Relaxed structures from a DFT study of a free-standing (111) film of 5 cation layers cut from polar orthorhombic (Pca21) ZrO2; polar axis c, with 2 × (O replaced by 2 F) on each face per 46 Å² cell

They can include metastable forms, forms that only their symmetry keeps from distorting, and reference structures, such as a clean host or a free molecule. Many lattices were held, and may come from another functional. Learned potentials proposed many of the starting structures, and made any amorphous part.

A film (8 F, 36 O and 20 Zr atoms), relaxed in r2SCAN+rVV10:
64
Lattice="7.1749 0 0 3.5716 6.3778 0 0 0 30.2" pbc="T T F"
F 3.381 4.648 7.02
F 6.534 4.775 7.449
F 1.131 0.179 8.243
F 8.773 6.113 8.239
O 3.627 2.522 8.609
Zr 3.505 4.798 8.908
O 7.019 2.495 8.977
Zr 1.847 1.788 9.28
Zr 7.114 4.672 9.268
Zr 5.275 1.532 9.36
O 9.003 3.901 9.751
O 5.189 4.33 9.945
O 3.377 0.281 9.964
O 6.608 0.078 10.295
O 1.611 1.644 11.254
O 4.827 1.988 11.258
O 7.193 4.551 11.557
Zr 3.465 0.46 12.107
O 3.398 4.468 12.113
Zr 5.372 3.744 12.207
Zr 7.111 0.276 12.283
Zr 8.836 3.488 12.341
O 5.373 5.855 12.837
O 6.962 2.278 12.95
O 8.758 6.315 12.989
O 2.985 2.075 13.337
O 5.157 3.585 14.248
O 8.347 3.997 14.237
O 7.183 0.176 14.561
O 3.385 0.085 15.097
Zr 7.03 2.452 15.088
Zr 8.939 5.723 15.233
Zr 3.538 2.279 15.325
Zr 5.222 5.44 15.303
O 5.378 1.461 15.861
O 1.579 1.961 15.992
O 3.342 4.27 15.952
O 6.553 4.068 16.334
O 4.713 5.986 17.207
O 8.739 5.596 17.269
O 3.581 2.186 17.548
O 6.944 2.068 18.107
Zr 3.43 4.436 18.113
Zr 1.747 1.341 18.171
Zr 5.198 1.088 18.326
Zr 7.102 4.249 18.324
O 8.93 3.438 18.81
O 6.887 6.258 18.877
O 5.163 3.944 19.007
O 10.12 6.086 19.337
O 1.618 1.16 20.23
O 4.608 1.603 20.223
O 7.216 4.294 20.62
Zr 3.337 0.038 20.986
O 3.257 4.067 21.082
Zr 10.69 6.312 21.238
Zr 5.298 3.339 21.322
Zr 8.725 3.019 21.41
O 6.858 1.888 21.683
O 5.267 5.49 21.789
F 8.727 6.078 22.021
F 2.865 1.54 22.356
F 4.933 3.128 23.167
F 8.405 3.625 23.18

A film (8 F, 36 O and 20 Zr atoms), relaxed in r2SCAN+rVV10:
64
Lattice="7.1749 0 0 3.5716 6.3778 0 0 0 30.3" pbc="T T F"
F 3.466 4.491 7.012
F 6.382 4.692 7.665
F 0.958 0.146 8.402
O 8.826 5.904 8.631
O 3.564 2.438 8.651
Zr 3.448 4.672 8.895
O 6.962 2.432 9.193
Zr 5.164 1.405 9.366
Zr 7.162 4.64 9.423
Zr 1.786 1.705 9.454
O 9.05 3.744 10.017
O 3.285 0.265 10.105
O 5.106 4.392 10.112
F 6.673 0.065 10.56
O 4.804 1.938 11.322
O 1.543 1.532 11.444
O 7.187 4.551 11.676
Zr 3.472 0.445 12.24
Zr 5.337 3.71 12.263
O 3.382 4.498 12.323
Zr 8.833 3.449 12.438
Zr 7.184 0.273 12.599
O 6.95 2.291 13.087
O 5.423 5.809 13.073
O 8.765 6.365 13.151
O 2.971 2.063 13.456
O 8.327 4.027 14.335
O 5.14 3.544 14.367
O 7.2 0.201 14.716
Zr 7.028 2.484 15.227
O 3.385 0.107 15.281
Zr 5.244 5.4 15.418
Zr 8.924 5.72 15.372
Zr 3.557 2.286 15.452
O 5.397 1.46 16.012
O 1.583 2.023 16.126
O 3.348 4.286 16.068
O 6.552 4.084 16.465
O 4.71 6.01 17.316
O 8.74 5.587 17.403
O 3.594 2.211 17.67
O 6.954 2.094 18.242
Zr 3.443 4.454 18.236
Zr 1.757 1.354 18.281
Zr 5.209 1.101 18.444
Zr 7.124 4.265 18.469
O 8.95 3.449 18.959
O 6.898 6.281 18.993
O 5.175 3.979 19.132
O 10.124 6.104 19.46
O 1.625 1.169 20.346
O 4.613 1.633 20.337
O 7.228 4.321 20.734
Zr 3.349 0.064 21.106
O 3.273 4.095 21.211
Zr 5.31 3.362 21.445
Zr 10.706 6.334 21.359
Zr 8.741 3.038 21.51
O 6.869 1.912 21.793
O 5.284 5.513 21.917
F 8.738 6.111 22.139
F 2.874 1.57 22.469
F 4.946 3.143 23.288
F 8.409 3.652 23.276

A film (8 F, 36 O and 20 Zr atoms), relaxed in r2SCAN+rVV10:
64
Lattice="7.1749 0 0 3.5716 6.3778 0 0 0 30.7" pbc="T T F"
F 3.455 4.491 7
F 6.386 4.692 7.649
F 0.958 0.144 8.383
O 3.55 2.437 8.641
O 8.817 5.91 8.625
Zr 3.438 4.674 8.883
O 6.955 2.43 9.174
Zr 5.155 1.411 9.353
Zr 1.775 1.705 9.442
Zr 7.149 4.639 9.412
O 9.037 3.748 10.002
O 3.272 0.264 10.099
O 5.098 4.383 10.093
F 6.688 0.066 10.537
O 4.812 1.928 11.314
O 1.536 1.544 11.436
O 7.17 4.542 11.673
Zr 3.462 0.444 12.23
Zr 5.32 3.707 12.263
O 3.374 4.496 12.296
Zr 8.825 3.453 12.424
Zr 7.17 0.272 12.578
O 5.403 5.821 13.048
O 6.941 2.283 13.088
O 8.758 6.341 13.128
O 2.989 2.073 13.438
O 8.35 4.003 14.334
O 5.133 3.574 14.363
O 7.177 0.179 14.712
O 3.383 0.097 15.214
Zr 7.023 2.468 15.217
Zr 8.899 5.722 15.349
Zr 3.513 2.275 15.445
Zr 5.238 5.417 15.413
O 5.365 1.482 15.981
O 1.568 1.958 16.102
O 3.333 4.281 16.083
O 6.589 4.087 16.436
O 8.71 5.667 17.389
O 4.824 5.949 17.354
O 3.558 2.137 17.708
O 6.922 2.073 18.204
Zr 3.435 4.444 18.198
Zr 5.195 1.091 18.438
Zr 1.701 1.362 18.397
Zr 7.052 4.281 18.428
O 8.885 3.514 18.763
O 5.131 3.812 19.127
O 6.889 6.256 19.14
O 10.261 6.085 19.418
O 1.623 1.412 20.427
O 4.88 1.433 20.482
O 7.13 4.155 20.753
F 3.259 3.687 20.919
Zr 6.944 6.349 21.213
Zr 6.938 0.116 21.367
Zr 5.334 3.292 21.376
O 5.084 5.468 21.682
Zr 8.634 3.142 21.84
O 8.8 5.578 21.941
O 6.9 1.998 22.115
F 2.891 1.457 22.551
F 4.696 3.287 23.176
F 8.628 3.436 23.7

A film (8 F, 36 O and 20 Zr atoms), relaxed in r2SCAN+rVV10:
64
Lattice="7.1749 0 0 3.5716 6.3778 0 0 0 29.6" pbc="T T F"
F 8.635 3.433 6.983
F 5.877 4.66 7.038
F 0.864 0.319 7.476
O 8.85 5.896 7.53
O 3.749 2.694 7.871
Zr 3.322 4.858 8.171
Zr 1.867 1.886 8.461
Zr 7.273 4.656 8.454
Zr 5.263 1.394 8.574
O 6.907 2.576 8.558
O 3.342 0.302 9.066
O 9.147 3.865 9.334
F 5.04 4.653 9.407
O 10.127 6.374 9.628
O 4.733 2.047 10.441
O 1.597 1.563 10.454
O 7.154 4.574 10.698
Zr 3.451 0.457 11.286
Zr 8.839 3.441 11.535
Zr 5.368 3.713 11.511
O 3.406 4.475 11.546
Zr 7.142 0.249 11.587
O 5.42 5.835 12.14
O 5.158 0.01 12.231
O 6.96 2.28 12.172
O 2.947 2.043 12.567
O 8.309 4.02 13.434
O 5.161 3.561 13.514
O 7.169 0.173 13.82
Zr 7.033 2.45 14.337
O 3.382 0.094 14.361
Zr 5.232 5.445 14.542
Zr 8.905 5.719 14.459
Zr 3.506 2.25 14.565
O 5.362 1.48 15.104
O 1.57 1.949 15.222
O 3.331 4.264 15.196
O 6.6 4.083 15.549
O 8.72 5.653 16.512
O 4.834 5.944 16.467
O 3.527 2.112 16.828
O 6.943 2.072 17.267
Zr 3.422 4.414 17.307
Zr 5.204 1.113 17.549
Zr 1.682 1.333 17.522
Zr 7.05 4.265 17.543
O 8.892 3.503 17.983
O 5.133 3.795 18.163
O 6.899 6.238 18.285
O 10.313 6.117 18.478
O 1.561 1.377 19.567
O 4.936 1.466 19.566
O 7.071 4.02 19.867
O 3.345 3.999 20.169
Zr 6.986 6.366 20.345
Zr 10.569 6.232 20.429
Zr 5.232 3.314 20.549
Zr 8.772 3.203 20.749
O 5.224 5.51 20.948
O 8.733 5.607 21.047
F 6.91 1.758 21.311
F 3.119 1.638 21.539
F 5.103 3.231 22.439
F 8.548 3.349 22.617

A film (8 F, 36 O and 20 Zr atoms), relaxed in r2SCAN+rVV10:
64
Lattice="7.1749 0 0 3.5716 6.3778 0 0 0 29.6" pbc="T T F"
F 8.375 3.383 6.994
F 5.711 4.642 7.09
F 8.844 5.918 7.43
F 0.789 0.368 7.489
O 3.736 2.685 7.827
Zr 3.633 4.811 8.312
Zr 1.867 1.929 8.448
Zr 5.241 1.405 8.649
Zr 7.169 4.591 8.558
O 6.865 2.568 8.725
O 3.382 0.289 9.022
O 9.159 3.877 9.279
O 5.111 4.638 9.498
O 10.027 6.365 9.622
O 1.612 1.528 10.429
O 4.658 2.056 10.449
O 7.234 4.611 10.75
Zr 3.452 0.442 11.305
Zr 8.865 3.413 11.532
Zr 5.396 3.734 11.489
Zr 7.146 0.236 11.588
O 3.391 4.483 11.579
O 6.962 2.282 12.128
O 5.431 5.823 12.167
O 5.166 0.075 12.261
O 2.912 2.019 12.584
O 8.293 4.034 13.412
O 5.154 3.541 13.505
O 7.187 0.188 13.806
Zr 7.038 2.451 14.317
O 3.384 0.093 14.385
Zr 5.237 5.426 14.538
Zr 8.916 5.722 14.454
Zr 3.518 2.245 14.572
O 5.381 1.471 15.114
O 1.568 1.987 15.232
O 3.333 4.268 15.179
O 6.584 4.068 15.552
O 8.719 5.638 16.506
O 4.812 5.963 16.45
O 3.541 2.12 16.82
O 6.943 2.074 17.302
Zr 3.427 4.418 17.299
Zr 5.207 1.099 17.546
Zr 1.691 1.337 17.516
Zr 7.059 4.258 17.546
O 8.906 3.499 17.99
O 5.134 3.829 18.171
O 6.9 6.238 18.272
O 10.294 6.106 18.484
O 1.563 1.366 19.563
O 4.907 1.482 19.554
O 7.082 4.025 19.861
O 3.348 3.999 20.191
Zr 6.99 6.369 20.341
Zr 10.577 6.22 20.432
Zr 5.242 3.316 20.549
Zr 8.776 3.193 20.743
O 5.233 5.504 20.953
O 8.736 5.623 21.051
F 6.9 1.76 21.286
F 3.097 1.626 21.55
F 5.101 3.217 22.438
F 8.521 3.35 22.606

A film (8 F, 36 O and 20 Zr atoms), relaxed in r2SCAN+rVV10:
64
Lattice="7.1749 0 0 3.5716 6.3778 0 0 0 29.8" pbc="T T F"
F 6.477 4.728 7.015
F 2.099 1.673 7.163
F 4.268 5.969 7.752
F 4.046 2.845 8.112
O 8.793 5.646 8.217
O 6.748 2.38 8.446
Zr 7.091 4.491 8.792
Zr 5.134 1.2 8.854
Zr 1.316 1.323 8.874
Zr 3.314 4.639 9.074
O 8.886 3.385 9.439
O 3.216 0.271 9.484
O 5.227 4.442 9.74
O 6.818 0.239 9.892
O 4.843 1.851 10.735
O 1.528 1.459 11.027
O 7.181 4.493 11.209
O 3.273 4.451 11.302
Zr 3.389 0.374 11.659
Zr 8.782 3.341 11.832
Zr 5.279 3.637 11.761
Zr 7.064 0.281 11.972
O 5.259 5.765 12.448
O 8.723 6.204 12.516
O 6.872 2.272 12.622
O 3.269 2.178 12.735
O 8.667 3.794 13.824
O 5.126 3.692 13.874
O 7.039 0.099 14.185
O 3.349 0.127 14.367
Zr 3.399 2.377 14.775
Zr 6.96 2.442 14.76
Zr 5.189 5.547 14.819
Zr 8.745 5.657 14.769
O 5.208 1.556 15.353
O 1.556 1.67 15.4
O 3.344 4.291 15.649
O 6.916 4.28 15.682
O 8.735 5.804 16.838
O 5.131 5.813 16.854
O 3.395 2.125 17.156
O 6.942 2.144 17.197
Zr 3.367 4.442 17.691
Zr 6.959 4.429 17.735
Zr 1.579 1.329 17.767
Zr 5.17 1.29 17.789
O 5.152 3.633 18.308
O 8.759 3.608 18.256
O 6.952 6.325 18.637
O 10.517 6.321 18.639
O 1.578 1.501 19.832
O 5.159 1.491 19.853
O 3.354 4.117 20.195
O 6.968 4.108 20.167
Zr 6.965 0.045 20.628
Zr 3.385 0.056 20.629
Zr 5.16 3.374 20.842
Zr 8.749 3.355 20.895
O 5.163 5.642 21.207
O 8.741 5.643 21.234
F 3.351 1.862 21.659
F 6.982 1.855 21.653
F 5.174 3.415 22.733
F 8.747 3.427 22.785

A film (8 F, 36 O and 20 Zr atoms), relaxed in r2SCAN+rVV10:
64
Lattice="7.1749 0 0 3.5716 6.3778 0 0 0 30" pbc="T T F"
F 3.368 4.633 7.016
F 6.955 4.633 7.016
F 5.161 6.193 8.124
F 8.748 6.193 8.124
O 3.369 2.41 8.554
O 6.957 2.41 8.554
Zr 3.369 4.687 8.906
Zr 6.956 4.687 8.906
Zr 1.574 1.626 9.148
Zr 5.161 1.626 9.148
O 5.163 3.939 9.593
O 8.75 3.939 9.593
O 3.386 0.179 9.933
O 6.973 0.179 9.933
O 1.585 1.73 11.138
O 5.172 1.73 11.138
O 3.37 4.435 11.498
O 6.957 4.435 11.497
Zr 3.385 0.36 11.993
Zr 6.972 0.36 11.993
Zr 5.163 3.618 12.071
Zr 8.751 3.618 12.07
O 5.162 5.922 12.605
O 8.75 5.922 12.605
O 3.379 2.238 12.929
O 6.967 2.238 12.929
O 5.168 3.758 14.107
O 8.756 3.758 14.107
O 3.385 0.092 14.426
O 6.972 0.092 14.426
Zr 3.383 2.413 14.975
Zr 6.971 2.413 14.975
Zr 5.163 5.638 15.023
Zr 8.75 5.638 15.023
O 1.589 1.582 15.574
O 5.176 1.582 15.574
O 3.376 4.293 15.892
O 6.963 4.293 15.892
O 5.166 5.814 17.07
O 8.753 5.814 17.07
O 3.382 2.13 17.394
O 6.97 2.13 17.394
Zr 3.38 4.433 17.928
Zr 6.968 4.433 17.928
Zr 1.588 1.314 18.006
Zr 5.176 1.314 18.006
O 5.174 3.617 18.502
O 8.761 3.617 18.501
O 6.961 6.321 18.861
O 10.549 6.321 18.861
O 1.593 1.494 20.066
O 5.181 1.494 20.066
O 3.378 4.111 20.407
O 6.966 4.111 20.407
Zr 3.393 0.046 20.851
Zr 6.98 0.046 20.851
Zr 5.172 3.363 21.094
Zr 8.759 3.363 21.094
O 5.17 5.641 21.445
O 8.758 5.641 21.445
F 3.39 1.857 21.876
F 6.978 1.857 21.876
F 5.184 3.418 22.984
F 8.771 3.418 22.984
